Relaxed point defects in ScInSe3 (Cmc21)

Each is one defect in a periodic cell, named by the atoms that it adds and removes. Nearby atoms may have rearranged, and its site needn't be the most stable one. Unless it was free, the lattice is the bulk crystal's, which may come from another functional.

Sc in place of one Se atom (In10Sc11Se29, charge +5), relaxed in r2SCAN+rVV10:
50
Lattice="7.7678 0 -6.8519 5.8258 9.5948 0 5.8258 -9.5948 6.8519" pbc="T T T"
Se 7.723 1.371 -4.692
Se 11.61 1.648 -4.7
Se 9.693 -1.579 -4.453
Se 11.574 7.912 -4.416
Sc 11.619 -3.082 -3.476
Sc 9.975 6.076 -3.394
Sc 13.634 6.444 -3.42
In 13.581 2.55 -3.253
In 5.841 2.318 -3.232
In 9.621 2.389 -3.239
Se 7.8 4.683 -2.485
Se 9.713 -4.816 -2.275
Se 11.792 4.645 -2.289
Se 9.605 8.036 -1.59
Se 7.703 -1.527 -1.292
Se 15.608 -1.485 -1.322
Se 11.791 -1.545 -1.238
Se 13.58 1.563 -0.887
Se 17.407 1.499 -0.795
Se 9.678 1.575 -0.821
Se 5.822 1.663 -0.782
In 13.73 -3.057 -0.441
In 9.736 -2.649 -0.108
Sc 9.655 -6.44 -0.018
In 17.555 -2.526 0.023
Sc 11.656 3.094 0.046
Sc 7.812 3.292 -0.039
In 7.808 6.979 0.037
Sc 13.448 -6.517 0.147
In 5.787 -2.579 0.073
Sc 3.961 3.299 0.097
Se 5.814 5.081 0.944
Se 15.358 -4.655 1.046
Se 9.804 5.025 0.964
Se 7.754 -4.77 1.125
Se 11.617 -4.806 1.08
Se 7.79 1.725 2.145
Se 9.535 -8.15 2.339
Se 9.865 -1.701 2.309
Se 5.813 -1.515 2.418
Se 11.769 1.449 2.362
In 7.759 -6.388 3.328
Sc 7.795 -2.971 3.304
Sc 11.459 -3.503 3.384
In 9.698 2.447 3.697
Sc 13.607 0.122 4.038
Se 5.72 -4.908 4.435
Se 9.632 -4.836 4.579
Se 11.815 -1.578 5.236
Se 7.771 -7.743 5.846

Sc in place of one Se atom (In10Sc11Se29, charge -1), loosely relaxed in r2SCAN+rVV10:
50
Lattice="7.7678 0 -6.8519 5.8258 9.5948 0 5.8258 -9.5948 6.8519" pbc="T T T"
Se 9.83 4.931 -5.95
Se 9.743 -1.922 -4.824
Se 7.777 2.006 -4.743
Se 11.39 1.587 -4.398
Se 11.789 8.02 -4.433
Sc 11.575 -3.139 -3.46
Sc 13.769 6.436 -3.472
In 13.518 2.646 -3.349
Sc 10.162 6.382 -3.311
In 5.775 3.155 -3.014
In 9.767 3.183 -2.957
Se 9.735 -4.817 -2.266
Se 11.932 4.858 -2.024
Se 3.848 -1.64 -1.31
Se 7.778 -1.484 -1.324
Se 11.631 -1.445 -1.321
Se 15.517 -1.426 -1.282
Se 17.42 1.622 -1.073
Se 13.593 1.641 -0.944
Se 5.841 1.666 -0.883
Se 9.687 1.713 -0.821
In 7.773 6.205 -0.395
Sc 13.595 -6.564 -0.273
In 13.576 -2.66 -0.12
Sc 9.672 -6.473 0.041
In 5.84 -2.61 0.021
In 9.696 -2.627 -0.044
In 17.492 -2.547 0.033
Sc 3.868 2.978 0.213
Sc 11.697 3.095 0.19
Sc 7.742 3.216 0.187
Se 11.546 -4.659 0.848
Se 7.806 -4.782 1.22
Se 5.637 4.676 1.339
Se 9.843 4.64 1.377
Se 7.709 1.51 2.234
Se 9.949 -7.905 2.276
Se 11.762 1.392 2.257
Sc 13.604 -4.975 2.419
Se 5.771 -1.612 2.396
Se 9.595 -1.632 2.36
Se 13.602 -2.286 2.578
Sc 7.643 -3.117 3.434
In 9.746 2.645 3.386
In 7.879 -6.97 3.464
Sc 11.216 -3.254 3.517
Se 5.794 -4.77 4.548
Se 9.423 -4.776 4.728
Se 11.695 -1.646 5.506
Se 7.799 -8.045 5.833

Sc in place of one Se atom (In10Sc11Se29, charge -3), relaxed in r2SCAN+rVV10:
50
Lattice="7.7678 0 -6.8519 5.8258 9.5948 0 5.8258 -9.5948 6.8519" pbc="T T T"
Se 10.329 5.096 -5.589
Se 7.788 2.136 -4.951
Se 9.722 -1.975 -4.804
Se 11.322 1.603 -4.438
Se 11.836 8.14 -4.244
In 13.519 2.601 -3.451
Sc 11.547 -3.182 -3.439
Sc 13.756 6.422 -3.417
Sc 10.103 6.473 -3.204
In 5.866 3.218 -3.109
In 9.665 3.267 -3.013
Se 9.721 -4.799 -2.228
Se 11.853 4.882 -1.977
Se 7.86 -1.469 -1.28
Se 11.757 -1.516 -1.35
Se 15.385 -1.451 -1.287
Se 3.841 -1.588 -1.138
Se 17.375 1.689 -1.144
Se 5.824 1.709 -0.966
Se 13.572 1.68 -1.024
Se 9.698 1.68 -0.926
Sc 13.545 -6.445 -0.445
In 7.761 6.135 -0.426
In 13.595 -3.08 -0.208
Sc 9.617 -6.403 0.032
In 5.915 -2.603 0.001
In 9.824 -2.569 -0.022
In 17.333 -2.288 0.184
Sc 3.902 3.061 0.223
Sc 7.76 3.098 0.188
Sc 11.663 3.067 0.156
Se 7.68 -4.809 1.221
Se 11.153 -4.617 1.158
Se 9.76 4.494 1.436
Se 5.858 4.543 1.475
Se 9.974 -7.906 2.224
Sc 13.637 -4.814 2.163
Se 7.666 1.309 2.172
Se 11.852 1.289 2.173
Se 5.756 -1.682 2.393
Se 9.608 -1.609 2.413
Se 13.584 -2.281 2.739
In 9.75 2.417 3.228
In 7.908 -6.904 3.377
Sc 7.694 -3.108 3.455
Sc 11.25 -3.247 3.584
Se 5.808 -4.84 4.335
Se 9.435 -4.804 4.718
Se 11.627 -1.676 5.669
Se 7.794 -7.923 5.779

Sc in place of one Se atom (In10Sc11Se29, charge +2, atomic moments summing to 0.7 μB), relaxed in r2SCAN+rVV10:
50
Lattice="7.7678 0 -6.8519 5.8258 9.5948 0 5.8258 -9.5948 6.8519" pbc="T T T"
Sc 7.744 -0.055 -6.037
Se 9.739 4.9 -5.648
Se 9.635 -1.558 -4.619
Se 11.543 1.577 -4.627
Se 11.766 8.038 -4.609
In 6.313 1.87 -3.737
Sc 11.646 -3.099 -3.405
In 9.37 2.568 -3.426
Sc 13.615 6.427 -3.405
In 13.445 2.675 -3.252
Sc 9.703 6.48 -3.337
Se 9.8 -4.87 -2.274
Se 11.706 4.862 -2.292
Se 7.815 4.854 -2.227
Se 7.83 -1.486 -1.331
Se 3.936 -1.422 -1.299
Se 15.616 -1.434 -1.258
Se 11.576 -1.531 -1.245
Se 5.852 1.745 -1.114
Se 9.734 1.718 -0.95
Se 13.583 1.69 -0.866
Se 17.57 1.662 -0.667
Se 1.802 1.622 -0.629
In 17.379 -2.974 -0.062
In 7.966 6.7 -0.094
Sc 13.595 -6.087 -0.011
In 5.883 -2.563 0.02
In 13.627 -2.45 0.023
Sc 7.778 3.141 0.045
Sc 11.638 3.249 0.039
In 9.655 -2.661 0.109
Sc 3.963 3.141 0.085
Sc 9.647 -6.424 0.219
Se 7.793 -4.633 1.124
Se 5.804 4.824 1.157
Se 9.696 4.908 1.153
Se 11.666 -4.862 1.284
Se 9.624 -8.065 2.306
Se 7.655 1.585 2.264
Se 11.627 1.759 2.332
Se 5.811 -1.63 2.443
Se 13.58 -1.662 2.47
Se 9.765 -1.633 2.485
Sc 11.647 -3.256 3.376
Sc 7.79 -3.083 3.486
In 7.796 -6.912 3.743
In 9.571 2.605 3.667
Se 9.599 -4.862 4.619
Se 5.817 -4.708 4.634
Se 11.66 -1.669 5.624

Sc in place of one Se atom (In10Sc11Se29, charge -2, atomic moments summing to 0.6 μB), loosely relaxed in r2SCAN+rVV10:
50
Lattice="7.7678 0 -6.8519 5.8258 9.5948 0 5.8258 -9.5948 6.8519" pbc="T T T"
Se 10.289 5.089 -5.626
Se 7.827 2.119 -4.886
Se 9.736 -1.85 -4.712
Se 11.358 1.673 -4.42
Se 11.849 8.149 -4.284
Sc 11.57 -3.174 -3.427
In 13.551 2.649 -3.425
Sc 13.744 6.432 -3.429
Sc 10.124 6.49 -3.245
In 5.882 3.187 -3.113
In 9.679 3.287 -2.978
Se 9.706 -4.832 -2.261
Se 11.879 4.908 -1.987
Se 7.871 -1.465 -1.299
Se 11.729 -1.514 -1.344
Se 15.428 -1.442 -1.344
Se 3.837 -1.599 -1.167
Se 17.336 1.6 -1.147
Se 13.537 1.643 -1.021
Se 5.818 1.682 -0.955
Se 9.69 1.68 -0.917
Sc 13.399 -6.461 -0.388
In 13.626 -2.976 -0.18
In 7.769 6.322 -0.19
In 9.809 -2.65 -0.061
Sc 9.599 -6.492 0.046
In 5.931 -2.584 -0.006
In 17.338 -2.309 0.157
Sc 7.749 3.049 0.216
Sc 3.878 3.055 0.182
Sc 11.668 3.075 0.153
Se 11.28 -4.734 1.016
Se 7.722 -4.842 1.223
Se 5.851 4.609 1.376
Se 9.748 4.574 1.356
Sc 13.665 -4.808 2.18
Se 7.692 1.332 2.218
Se 11.804 1.329 2.187
Se 9.979 -7.952 2.258
Se 5.768 -1.682 2.391
Se 9.613 -1.676 2.357
Se 13.576 -2.269 2.725
In 9.751 2.514 3.273
In 7.912 -6.973 3.417
Sc 7.683 -3.153 3.432
Sc 11.245 -3.291 3.536
Se 5.771 -4.842 4.381
Se 9.429 -4.822 4.702
Se 11.64 -1.729 5.614
Se 7.717 -7.908 5.833

In in place of one Se atom (In11Sc10Se29, charge +1), loosely relaxed in r2SCAN+rVV10:
50
Lattice="7.7678 0 -6.8519 5.8258 9.5948 0 5.8258 -9.5948 6.8519" pbc="T T T"
In 7.684 0.241 -5.735
Se 9.627 4.804 -5.646
Se 11.401 1.564 -4.691
Se 9.66 -1.685 -4.49
Se 11.689 7.887 -4.458
In 6.312 2.565 -3.458
Sc 11.661 -3.099 -3.351
In 9.267 2.495 -3.43
In 13.347 2.632 -3.297
Sc 13.594 6.367 -3.346
Sc 9.721 6.453 -3.338
Se 9.762 -4.788 -2.263
Se 11.68 4.746 -2.303
Se 7.776 4.96 -2.103
Se 3.954 -1.452 -1.263
Se 7.733 -1.539 -1.264
Se 11.629 -1.558 -1.17
Se 15.537 -1.577 -1.152
Se 5.854 1.728 -0.996
Se 17.496 1.758 -1.004
Se 9.684 1.729 -0.941
Se 13.605 1.685 -0.903
Sc 13.611 -6.226 -0.2
In 7.842 6.904 -0.069
Sc 9.725 -6.363 0.027
In 17.448 -2.911 0.031
Sc 3.896 3.172 0.007
Sc 11.646 3.217 0.008
In 9.637 -2.618 0.114
Sc 7.754 3.229 0.075
In 5.813 -2.595 0.155
In 13.577 -2.648 0.184
Se 7.836 -4.678 1.147
Se 11.771 -4.795 1.237
Se 5.741 4.829 1.16
Se 9.747 4.918 1.163
Se 9.989 -7.995 2.158
Se 7.64 1.666 2.235
Se 11.715 1.681 2.214
Se 5.831 -1.569 2.522
Se 9.749 -1.596 2.491
Se 13.625 -1.6 2.546
In 7.979 -6.9 3.435
In 9.679 2.771 3.443
Sc 7.794 -3.079 3.49
Sc 11.671 -3.141 3.451
Se 5.831 -4.764 4.504
Se 9.676 -4.813 4.574
Se 11.569 -1.522 5.645
Se 7.739 -7.889 5.844

In in place of one Se atom (In11Sc10Se29, charge +3), loosely relaxed in r2SCAN+rVV10:
50
Lattice="7.7678 0 -6.8519 5.8258 9.5948 0 5.8258 -9.5948 6.8519" pbc="T T T"
Se 9.65 4.844 -5.705
In 7.731 0.368 -5.545
Se 11.482 1.583 -4.676
Se 9.68 -1.629 -4.38
Se 11.709 7.916 -4.434
Sc 11.653 -3.175 -3.368
Sc 13.63 6.356 -3.385
Sc 9.715 6.493 -3.397
In 13.569 2.5 -3.335
In 5.618 2.996 -3.262
In 9.895 2.96 -3.183
Se 9.731 -4.923 -2.363
Se 7.772 4.623 -2.414
Se 11.668 4.78 -2.267
Se 7.739 -1.592 -1.274
Se 11.615 -1.656 -1.184
Se 3.842 -1.579 -1.235
Se 15.577 -1.574 -1.216
Se 5.807 1.646 -1.051
Se 9.696 1.623 -0.995
Se 17.498 1.702 -0.972
Se 13.578 1.621 -0.919
Sc 13.589 -6.23 -0.207
Sc 9.697 -6.409 0.008
Sc 7.747 3.103 0.026
Sc 3.9 3.167 0.008
Sc 11.637 3.166 0.015
In 17.458 -2.848 0.061
In 9.624 -2.66 0.138
In 5.807 -2.581 0.14
In 7.847 6.775 0.147
In 13.628 -2.549 0.172
Se 7.81 -4.714 1.127
Se 5.818 4.815 1.128
Se 9.685 4.862 1.111
Se 11.716 -4.824 1.24
Se 7.714 1.472 2.118
Se 11.595 1.561 2.145
Se 9.815 -8.03 2.175
Se 5.785 -1.592 2.514
Se 9.723 -1.593 2.489
Se 13.615 -1.556 2.545
In 7.752 -6.998 3.429
Sc 7.745 -3.1 3.431
Sc 11.646 -3.063 3.426
In 9.624 2.656 3.452
Se 5.845 -4.84 4.44
Se 9.677 -4.778 4.585
Se 11.7 -1.586 5.762
Se 7.744 -7.893 5.871

In in place of one Se atom (In11Sc10Se29, charge +5), relaxed in r2SCAN+rVV10:
50
Lattice="7.7678 0 -6.8519 5.8258 9.5948 0 5.8258 -9.5948 6.8519" pbc="T T T"
Se 7.714 1.333 -4.724
Se 11.615 1.63 -4.725
Se 9.685 -1.562 -4.442
Se 11.536 7.898 -4.415
Sc 11.624 -3.071 -3.485
Sc 9.969 6.037 -3.408
Sc 13.615 6.477 -3.406
In 9.611 2.348 -3.272
In 13.554 2.56 -3.258
In 5.859 2.29 -3.238
Se 7.795 4.628 -2.53
Se 11.807 4.628 -2.312
Se 9.694 -4.738 -2.25
Se 9.638 7.927 -1.527
Se 7.658 -1.488 -1.292
Se 11.786 -1.502 -1.268
Se 15.601 -1.493 -1.318
Se 13.594 1.573 -0.898
Se 17.377 1.485 -0.815
Se 5.847 1.635 -0.787
Se 9.689 1.571 -0.841
In 13.68 -3.065 -0.473
In 9.722 -2.616 -0.176
Sc 9.655 -6.389 -0.092
Sc 7.837 3.294 -0.069
Sc 11.662 3.097 0.038
Sc 13.42 -6.55 0.122
In 17.416 -2.691 0.068
Sc 3.996 3.261 0.06
In 7.738 7.01 0.053
In 5.856 -2.629 0.151
Se 5.82 5.095 0.926
Se 11.631 -4.801 1.039
Se 15.355 -4.657 1.008
Se 9.803 5.021 0.954
Se 7.763 -4.767 1.122
Se 7.786 1.787 2.15
Se 9.863 -1.707 2.262
Se 11.807 1.428 2.308
Se 9.539 -8.163 2.35
Se 5.829 -1.494 2.453
In 7.754 -6.405 3.331
Sc 11.482 -3.491 3.34
Sc 7.817 -2.971 3.301
In 9.78 2.348 3.657
In 13.711 -0.005 4.109
Se 5.686 -4.913 4.41
Se 9.657 -4.801 4.564
Se 11.795 -1.581 5.189
Se 7.771 -7.652 5.802

In in place of one Se atom (In11Sc10Se29, charge -1), relaxed in r2SCAN+rVV10:
50
Lattice="7.7678 0 -6.8519 5.8258 9.5948 0 5.8258 -9.5948 6.8519" pbc="T T T"
Se 9.804 4.928 -5.885
Se 7.79 1.585 -4.843
Se 9.738 -1.796 -4.603
Se 11.568 1.526 -4.635
Se 11.735 7.966 -4.467
In 9.687 2.946 -3.559
Sc 9.948 6.34 -3.524
Sc 13.652 6.48 -3.352
Sc 11.644 -3.135 -3.346
In 13.495 2.704 -3.329
Se 9.704 -4.733 -2.198
In 7.793 4.485 -2.126
Se 11.784 4.862 -2.15
Se 7.786 -1.362 -1.309
Se 11.594 -1.426 -1.273
Se 15.467 -1.398 -1.309
Se 9.632 7.803 -1.287
Se 17.496 1.714 -1.007
Se 5.947 1.931 -1.047
Se 9.615 1.949 -0.984
Se 13.582 1.707 -0.947
Sc 13.654 -6.415 -0.051
In 9.651 -2.701 -0.069
Sc 9.705 -6.377 -0.007
In 5.91 -2.593 -0.02
In 13.548 -2.554 0.017
In 17.369 -2.581 -0.013
Sc 3.907 3.122 0.035
In 7.763 6.394 0.031
Sc 11.651 3.193 0.08
Sc 7.746 3.008 0.539
Se 11.664 -4.676 0.942
Se 7.749 -4.668 1.128
Se 5.749 4.657 1.429
Se 9.764 4.601 1.502
Se 9.769 -7.947 2.15
Se 11.824 1.488 2.165
Se 9.666 -1.667 2.335
Se 5.778 -1.661 2.383
Se 13.605 -1.926 2.54
Se 7.703 1.293 2.465
In 11.724 -6.616 3.24
Sc 11.433 -3.299 3.296
In 9.811 2.525 3.412
In 7.855 -6.856 3.531
Sc 7.713 -3.116 3.458
Se 5.849 -4.756 4.59
Se 9.547 -4.785 4.576
Se 11.693 -1.838 5.55
Se 7.802 -7.979 5.852

In in place of one Se atom (In11Sc10Se29, charge +2, atomic moments summing to 0.6 μB), loosely relaxed in r2SCAN+rVV10:
50
Lattice="7.7678 0 -6.8519 5.8258 9.5948 0 5.8258 -9.5948 6.8519" pbc="T T T"
Se 9.653 4.828 -5.679
In 7.736 0.377 -5.465
Se 11.498 1.547 -4.723
Se 9.683 -1.66 -4.433
Se 11.694 7.915 -4.431
Sc 11.653 -3.165 -3.369
In 13.535 2.516 -3.37
Sc 13.62 6.359 -3.387
In 5.767 2.885 -3.341
In 9.792 2.925 -3.273
Sc 9.702 6.502 -3.337
Se 9.72 -4.9 -2.339
Se 11.65 4.766 -2.291
Se 7.779 4.807 -2.25
Se 7.744 -1.594 -1.269
Se 11.611 -1.626 -1.194
Se 15.564 -1.603 -1.202
Se 3.864 -1.504 -1.217
Se 9.676 1.65 -1.008
Se 13.583 1.64 -0.95
Se 5.82 1.651 -1.021
Se 17.494 1.697 -0.971
Sc 13.587 -6.256 -0.182
Sc 9.698 -6.412 0.018
Sc 7.743 3.132 0.022
Sc 3.898 3.15 0.005
Sc 11.629 3.162 -0.004
In 17.466 -2.871 0.057
In 9.636 -2.664 0.137
In 5.8 -2.583 0.137
In 7.828 6.758 0.051
In 13.597 -2.578 0.172
Se 7.793 -4.727 1.129
Se 5.799 4.808 1.143
Se 9.699 4.868 1.133
Se 11.722 -4.801 1.218
Se 9.776 -8.048 2.131
Se 7.727 1.507 2.134
Se 11.613 1.571 2.148
Se 5.81 -1.611 2.523
Se 9.728 -1.603 2.496
Se 13.606 -1.571 2.542
In 7.776 -6.981 3.43
Sc 7.778 -3.125 3.444
Sc 11.654 -3.088 3.46
In 9.646 2.672 3.458
Se 5.843 -4.831 4.469
Se 9.72 -4.825 4.576
Se 11.652 -1.543 5.742
Se 7.736 -7.906 5.868

In in place of one Se atom (In11Sc10Se29, charge +4, atomic moments summing to 0.6 μB), relaxed in r2SCAN+rVV10:
50
Lattice="7.7678 0 -6.8519 5.8258 9.5948 0 5.8258 -9.5948 6.8519" pbc="T T T"
Se 7.729 1.381 -4.771
Se 11.604 1.593 -4.759
Se 9.682 -1.587 -4.42
Se 11.559 7.901 -4.372
Sc 11.622 -3.074 -3.447
Sc 9.948 6.088 -3.368
Sc 13.629 6.43 -3.419
In 5.879 2.408 -3.314
In 9.621 2.384 -3.313
In 13.552 2.522 -3.309
Se 7.783 4.648 -2.5
Se 9.736 -4.824 -2.328
Se 11.79 4.617 -2.346
Se 9.676 7.914 -1.426
Se 7.724 -1.565 -1.276
Se 11.752 -1.512 -1.236
Se 15.563 -1.482 -1.243
Se 5.822 1.633 -0.889
Se 9.689 1.591 -0.889
Se 13.594 1.603 -0.917
Se 17.419 1.556 -0.906
In 13.661 -3.048 -0.389
Sc 9.68 -6.399 -0.06
Sc 13.499 -6.529 0.042
In 9.742 -2.621 -0.03
Sc 11.647 3.132 0.006
Sc 3.946 3.224 0.016
Sc 7.788 3.239 -0.042
In 5.854 -2.646 0.146
In 17.477 -2.626 0.087
In 7.788 6.913 0.103
Se 15.397 -4.682 1.037
Se 5.806 4.986 0.983
Se 9.763 4.961 1.02
Se 7.771 -4.706 1.105
Se 11.686 -4.738 1.056
Se 7.755 1.654 2.113
Se 9.614 -8.026 2.212
Se 11.708 1.588 2.266
Se 9.855 -1.652 2.381
Se 5.817 -1.519 2.457
In 7.778 -6.451 3.323
Sc 11.489 -3.427 3.411
Sc 7.791 -2.975 3.382
In 9.654 2.56 3.595
In 13.632 -0.181 3.867
Se 5.77 -4.845 4.438
Se 9.646 -4.804 4.554
Se 11.732 -1.657 5.407
Se 7.777 -7.79 5.706
